Relaxed surfaces of BN (P63mc)

Miller indices refer to the conventional cell with roughly a = 2.5 Å, c = 8.4 Å. A slab's termination, or an adsorbate's site, needn't be the most stable one. Unless it was free, the lattice is the bulk crystal's, which may come from another functional.

A (10-10) slab (20 B and 20 N atoms), relaxed in r2SCAN+rVV10:
40
Lattice="2.5459 0 0 0 8.3689 0 0 0 23.4692" pbc="T T F"
N 0 7.784 6.385
B 0 6.362 6.501
B 1.273 0.141 6.644
N 1.273 5.606 6.686
N 1.273 1.483 7.176
B 1.273 4.315 7.332
B 0 1.947 7.813
N 0 3.714 7.853
N 1.273 7.769 8.993
B 1.273 6.403 9.117
N 0 1.551 9.443
B 0 4.174 9.464
N 0 5.722 9.519
B 0 8.368 9.518
B 1.273 2.064 10.144
N 1.273 3.654 10.151
B 0 6.304 11.121
N 0 7.847 11.111
N 1.273 1.56 11.691
B 1.273 4.184 11.678
N 1.273 5.745 11.778
B 1.273 8.368 11.791
B 0 2.12 12.348
N 0 3.662 12.358
B 1.273 6.248 13.325
N 1.273 7.839 13.318
N 0 1.537 13.951
B 0 4.184 13.951
N 0 5.735 14.026
B 0 8.359 14.006
B 1.273 2.219 14.352
N 1.273 3.584 14.476
N 0 7.898 15.616
B 0 6.132 15.656
B 1.273 0.13 16.137
N 1.273 5.668 16.293
N 1.273 1.421 16.783
B 1.273 4.325 16.826
B 0 2.177 16.968
N 0 3.6 17.084

A (21-30) slab (52 B and 52 N atoms), relaxed in r2SCAN+rVV10:
104
Lattice="6.7359 0 0 0 8.3689 0 0 0 23.7358" pbc="T T F"
N 0.474 7.775 6.607
N 1.904 1.501 6.828
B 0.525 6.344 6.757
N 1.835 5.713 6.862
B 1.682 0.098 7.039
B 1.966 4.3 7.064
B 6.049 0.149 7.166
N 3.226 3.592 7.171
N 6.055 5.574 7.184
B 3.081 2.175 7.317
N 4.807 7.776 7.407
B 4.868 6.371 7.531
N 6.203 1.514 7.626
B 0.844 2.047 7.814
N 0.86 3.652 7.849
B 6.256 4.276 7.791
B 2.41 6.29 8.173
N 2.402 7.832 8.212
B 3.852 8.358 8.449
N 3.836 1.546 8.47
B 3.839 4.179 8.452
N 3.853 5.744 8.472
B 5.292 2.04 8.693
N 5.279 3.667 8.731
N 1.421 1.558 9.348
N 0.069 7.764 9.294
B 1.433 0.003 9.393
B 1.441 4.187 9.387
N 1.457 5.731 9.375
B 0.117 6.388 9.415
B 2.86 2.075 9.62
N 2.876 3.662 9.616
B 4.327 6.288 9.915
N 4.327 7.841 9.913
N 5.76 1.556 10.172
B 5.765 4.175 10.187
N 5.768 5.73 10.207
B 5.775 8.364 10.202
B 0.465 2.067 10.438
N 0.468 3.656 10.448
B 1.958 6.277 10.79
N 1.963 7.845 10.788
N 3.368 1.555 11.01
B 3.363 4.182 11.005
N 3.382 5.744 11.032
B 3.384 8.363 11.037
B 4.806 2.081 11.28
N 4.8 3.657 11.281
B 6.254 6.278 11.644
N 6.246 7.847 11.641
N 0.954 1.56 11.854
B 0.959 4.182 11.857
N 0.971 5.744 11.882
B 0.965 8.367 11.879
B 2.406 2.094 12.092
N 2.415 3.662 12.095
B 3.854 6.266 12.456
N 3.86 7.841 12.454
N 5.278 1.56 12.703
B 5.276 4.178 12.698
N 5.292 5.74 12.725
B 5.297 8.366 12.731
B 6.702 2.093 12.946
N 6.698 3.66 12.948
B 1.459 6.252 13.298
N 1.457 7.841 13.288
N 2.892 1.546 13.529
B 2.886 4.18 13.533
B 2.895 8.359 13.548
N 2.901 5.741 13.564
B 4.333 2.104 13.821
N 4.333 3.657 13.822
B 5.801 6.259 14.116
N 5.785 7.846 14.12
B 0.483 0.002 14.349
B 1.808 2.203 14.321
B 0.492 4.187 14.343
N 0.467 1.547 14.361
N 1.855 3.58 14.442
N 0.503 5.742 14.388
B 3.368 6.225 15.043
N 3.381 7.851 15.005
N 4.807 1.56 15.264
B 4.808 4.174 15.286
N 4.824 5.73 15.266
B 4.822 8.364 15.284
N 6.259 3.647 15.524
B 6.251 2.105 15.563
B 2.404 0.092 15.945
B 1.08 6.231 15.922
N 1.065 7.837 15.887
N 2.457 5.698 16.11
B 3.792 2.187 16.205
N 3.854 3.592 16.329
B 5.58 6.36 16.418
N 2.606 1.389 16.552
B 2.611 4.334 16.57
N 5.435 7.777 16.565
B 6.694 0.116 16.672
B 0.242 4.283 16.697
N 0.09 1.528 16.874
N 0.021 5.685 16.908
B 1.399 2.16 16.979
N 1.451 3.591 17.129

A (11-20) slab (32 B and 32 N atoms), relaxed in r2SCAN+rVV10:
64
Lattice="4.4097 0 0 0 8.3689 0 0 0 22.0907" pbc="T T F"
N 0.02 1.513 6.57
N 4.39 5.697 6.57
N 1.392 3.588 6.65
N 3.018 7.772 6.65
B 4.276 0.104 6.788
B 1.276 2.18 6.818
B 0.134 4.288 6.788
B 3.134 6.364 6.818
N 2.206 1.547 7.828
B 3.653 2.086 7.795
N 3.649 3.646 7.824
B 2.205 4.174 7.815
N 2.204 5.731 7.828
B 0.756 6.27 7.795
N 0.761 7.831 7.824
B 2.204 8.359 7.815
B 4.406 0 9.147
N 4.402 1.558 9.133
B 1.462 2.084 9.149
N 1.471 3.658 9.146
B 0.004 4.184 9.147
N 0.008 5.743 9.133
B 2.947 6.269 9.149
N 2.939 7.843 9.146
N 2.203 1.556 10.408
B 3.673 2.081 10.402
N 3.672 3.657 10.403
B 2.203 4.179 10.408
N 2.206 5.741 10.408
B 0.737 6.266 10.402
N 0.737 7.841 10.403
B 2.207 8.364 10.408
N 4.408 1.556 11.683
B 1.468 2.081 11.689
N 1.468 3.657 11.688
B 4.408 4.179 11.683
N 0.002 5.741 11.683
B 2.942 6.266 11.689
N 2.942 7.841 11.688
B 0.002 8.364 11.683
B 2.201 0 12.944
B 3.667 2.084 12.942
N 3.676 3.658 12.945
B 2.209 4.184 12.944
B 0.742 6.269 12.942
N 0.734 7.843 12.945
N 2.197 1.558 12.958
N 2.212 5.743 12.958
N 0.001 1.547 14.262
B 1.449 2.086 14.296
N 1.444 3.646 14.267
B 0.001 4.174 14.276
N 4.409 5.731 14.262
B 2.961 6.27 14.296
N 2.966 7.831 14.267
B 4.409 8.359 14.276
B 2.071 0.104 15.303
B 3.481 2.18 15.273
B 2.339 4.288 15.303
B 0.929 6.364 15.273
N 3.597 3.588 15.44
N 0.813 7.772 15.44
N 2.225 1.513 15.52
N 2.185 5.697 15.52
